Relaxed structures: P63/mmc Ti(10-11) on Fm-3m Li2O(111)

4 cells of Ti(10-11) on 7 of Li2O(111), with [11-2-3] along [1-21]; the film is strained by +3.0% and −1.0% in the plane and −1.1% along its normal. The learned potential PET-MAD placed the film on the substrate, for up to three pairs of terminations. DFT then relaxed up to 6 Å on each side of the interface, with the rest of the substrate held and the rest of the film rigid, and the same atoms of each slab alone.

The interface (Li98O49Ti48), relaxed in r2SCAN+rVV10:
195
Lattice="0 5.5906 0 -11.2971 -2.7953 0 0 0 44.8" pbc="T T F"
Li -11.295 -0.934 7.231
Li -8.067 -0.934 7.231
Li -4.84 -0.934 7.231
Li -9.681 1.861 7.231
Li -6.454 1.861 7.231
Li -3.226 1.861 7.231
Li -1.612 4.657 7.231
O -9.681 -0.001 7.858
O -6.453 -0.001 7.858
O -3.225 -0.001 7.858
O -11.295 2.794 7.858
O -8.067 2.794 7.858
O -4.839 2.794 7.858
O -1.611 2.794 7.858
Li -9.679 -1.863 8.516
Li -11.293 0.932 8.516
Li -8.065 0.932 8.516
Li -4.837 0.932 8.516
Li -1.61 0.932 8.516
Li -6.451 3.727 8.516
Li -3.223 3.727 8.516
Li -9.683 -0.002 9.828
Li -6.455 -0.002 9.828
Li -3.227 -0.002 9.828
Li -8.069 2.793 9.828
Li -4.841 2.793 9.828
Li -1.613 2.793 9.828
Li 0 5.588 9.828
O -9.678 -1.864 10.485
O -11.292 0.931 10.485
O -8.065 0.931 10.485
O -4.837 0.931 10.485
O -1.609 0.931 10.485
O -6.451 3.727 10.485
O -3.223 3.727 10.485
Li -8.068 -0.934 11.132
Li -4.84 -0.934 11.132
Li -9.682 1.862 11.132
Li -6.454 1.862 11.132
Li -3.227 1.862 11.132
Li 0.001 1.862 11.132
Li -1.613 4.657 11.132
Li -9.683 -1.863 12.437
Li -8.069 0.932 12.437
Li -4.842 0.932 12.437
Li -1.614 0.932 12.437
Li -6.455 3.727 12.437
Li -3.228 3.727 12.437
Li 0 3.727 12.437
O -8.069 -0.932 13.096
O -4.842 -0.932 13.096
O -9.683 1.863 13.096
O -6.455 1.863 13.096
O -3.228 1.863 13.096
O 0 1.864 13.096
O -1.614 4.659 13.096
Li -9.683 0 13.755
Li -6.455 0 13.755
Li -3.228 0 13.755
Li 0 0 13.755
Li -8.069 2.795 13.755
Li -4.842 2.795 13.755
Li -1.614 2.795 13.755
Li -8.069 -0.932 15.073
Li -4.842 -0.932 15.073
Li -9.683 1.863 15.073
Li -6.455 1.863 15.073
Li -3.228 1.863 15.073
Li 0 1.864 15.073
Li -1.614 4.659 15.073
O -9.683 0 15.732
O -6.455 0 15.732
O -3.228 0 15.732
O 0 0 15.732
O -8.069 2.795 15.732
O -4.842 2.795 15.732
O -1.614 2.795 15.732
Li -9.683 -1.863 16.39
Li -8.069 0.932 16.39
Li -4.842 0.932 16.39
Li -1.614 0.932 16.39
Li -6.455 3.727 16.39
Li -3.228 3.727 16.39
Li 0 3.727 16.39
Li -9.683 0 17.708
Li -6.455 0 17.708
Li -3.228 0 17.708
Li 0 0 17.708
Li -8.069 2.795 17.708
Li -4.842 2.795 17.708
Li -1.614 2.795 17.708
O -9.683 -1.863 18.367
O -8.069 0.932 18.367
O -4.842 0.932 18.367
O -1.614 0.932 18.367
O -6.455 3.727 18.367
O -3.228 3.727 18.367
O 0 3.727 18.367
Li -8.069 -0.932 19.026
Li -4.842 -0.932 19.026
Li -9.683 1.863 19.026
Li -6.455 1.863 19.026
Li -3.228 1.863 19.026
Li 0 1.864 19.026
Li -1.614 4.659 19.026
Li -4.855 0.918 20.319
Li -1.62 0.884 20.325
Li -9.667 -1.88 20.35
Li -11.254 0.936 20.363
Li -8.065 0.898 20.352
Li -6.44 3.796 20.369
Li -3.274 3.777 20.364
O -6.45 1.907 20.923
O -4.833 -0.924 21.041
O -9.647 1.854 21.032
O -3.245 1.899 20.997
O -0.047 1.862 21.006
O -1.609 4.634 20.999
O -8.065 -0.956 21.055
Li -1.658 2.765 21.444
Li -4.891 2.713 21.626
Li -7.986 2.766 21.584
Li -11.278 -2.761 21.658
Li -9.688 -0.126 21.71
Li -3.225 0.128 21.719
Li -6.436 0.209 21.778
Li -1.604 4.718 22.935
Li -4.782 -0.816 22.965
Li -9.886 1.653 22.967
Li -7.958 -0.824 23.141
Li -0.078 1.82 23.18
O -0.009 5.495 23.539
O -9.769 -0.085 23.603
O -3.17 -0.032 23.601
O -6.314 0.144 23.618
Li -3.161 1.893 23.69
Li -6.578 1.94 24.177
Li -9.818 -1.977 24.458
Li -1.464 0.526 24.625
Li -4.747 0.709 24.613
O -1.638 2.596 24.566
O -4.761 2.858 24.579
O -7.861 3.364 24.567
Li -11.23 0.937 24.725
Li -6.193 -1.258 24.757
Li -3.144 4.101 24.801
Li -8.597 0.282 24.973
Ti -1.859 2.303 26.513
Ti -4.852 2.72 26.542
Ti -7.816 3.252 26.472
Ti -10.457 -1.341 27.16
Ti -3.885 0.112 27.346
Ti -6.785 0.708 27.297
Ti -9.66 1.457 27.42
Ti -1.106 5.102 27.405
Ti -5.849 -1.26 28.939
Ti -3.033 3.7 28.954
Ti -8.717 -0.504 29.07
Ti -0.214 2.919 29.069
Ti -2.209 0.99 29.333
Ti -5.055 1.611 29.325
Ti -7.856 2.365 29.323
Ti -10.684 -2.627 29.516
Ti -4.091 -0.325 31.16
Ti -6.901 0.367 31.18
Ti -9.704 1.069 31.249
Ti -1.315 4.553 31.221
Ti -8.948 -1.69 31.576
Ti -0.475 1.804 31.576
Ti -3.299 2.503 31.576
Ti -6.124 3.202 31.576
Ti -2.338 0.548 33.419
Ti -5.162 1.247 33.419
Ti -7.986 1.946 33.419
Ti -10.811 2.645 33.419
Ti -7.202 -0.826 33.777
Ti -10.026 -0.127 33.777
Ti -1.554 3.367 33.777
Ti -4.378 4.066 33.777
Ti -9.062 -2.065 35.609
Ti -0.59 1.429 35.609
Ti -3.414 2.127 35.609
Ti -6.238 2.826 35.609
Ti -2.616 -0.62 36.014
Ti -5.441 0.079 36.014
Ti -8.265 0.777 36.014
Ti -11.089 1.476 36.014
Ti -7.332 -1.235 37.653
Ti -10.157 -0.536 37.653
Ti -1.684 2.958 37.653
Ti -4.508 3.657 37.653
Ti -0.913 0.173 38.023
Ti -3.738 0.872 38.023
Ti -6.562 1.571 38.023
Ti -9.386 2.27 38.023

The strained slab of P63/mmc Ti(10-11) alone (Ti48), relaxed in r2SCAN+rVV10:
48
Lattice="0 5.5906 0 -11.2971 -2.7953 0 0 0 25.6" pbc="T T F"
Ti -10.239 -1.543 7.218
Ti -1.766 1.951 7.218
Ti -4.59 2.65 7.218
Ti -7.415 3.348 7.218
Ti -3.778 -0.078 7.581
Ti -6.603 0.621 7.581
Ti -9.427 1.32 7.581
Ti -0.954 4.814 7.581
Ti -8.52 -0.712 9.296
Ti -0.047 2.782 9.296
Ti -2.871 3.48 9.296
Ti -5.695 4.179 9.296
Ti -2.07 0.718 9.663
Ti -4.894 1.417 9.663
Ti -7.718 2.116 9.663
Ti -10.543 2.815 9.663
Ti -3.926 -0.496 11.522
Ti -6.75 0.203 11.522
Ti -9.575 0.902 11.522
Ti -1.102 4.396 11.522
Ti -8.795 -1.869 11.875
Ti -0.323 1.625 11.875
Ti -3.147 2.324 11.875
Ti -5.971 3.023 11.875
Ti -2.185 0.369 13.718
Ti -5.009 1.068 13.718
Ti -7.834 1.767 13.718
Ti -10.658 2.466 13.718
Ti -7.049 -1.005 14.076
Ti -9.874 -0.306 14.076
Ti -1.401 3.188 14.076
Ti -4.225 3.887 14.076
Ti -0.437 1.25 15.909
Ti -3.261 1.948 15.909
Ti -6.086 2.647 15.909
Ti -8.91 3.346 15.909
Ti -5.288 -0.1 16.314
Ti -8.112 0.599 16.314
Ti -10.937 1.297 16.314
Ti -2.464 4.792 16.314
Ti -7.18 -1.414 17.952
Ti -10.004 -0.715 17.952
Ti -1.531 2.779 17.952
Ti -4.356 3.478 17.952
Ti -0.761 -0.005 18.322
Ti -3.585 0.693 18.322
Ti -6.409 1.392 18.322
Ti -9.234 2.091 18.322
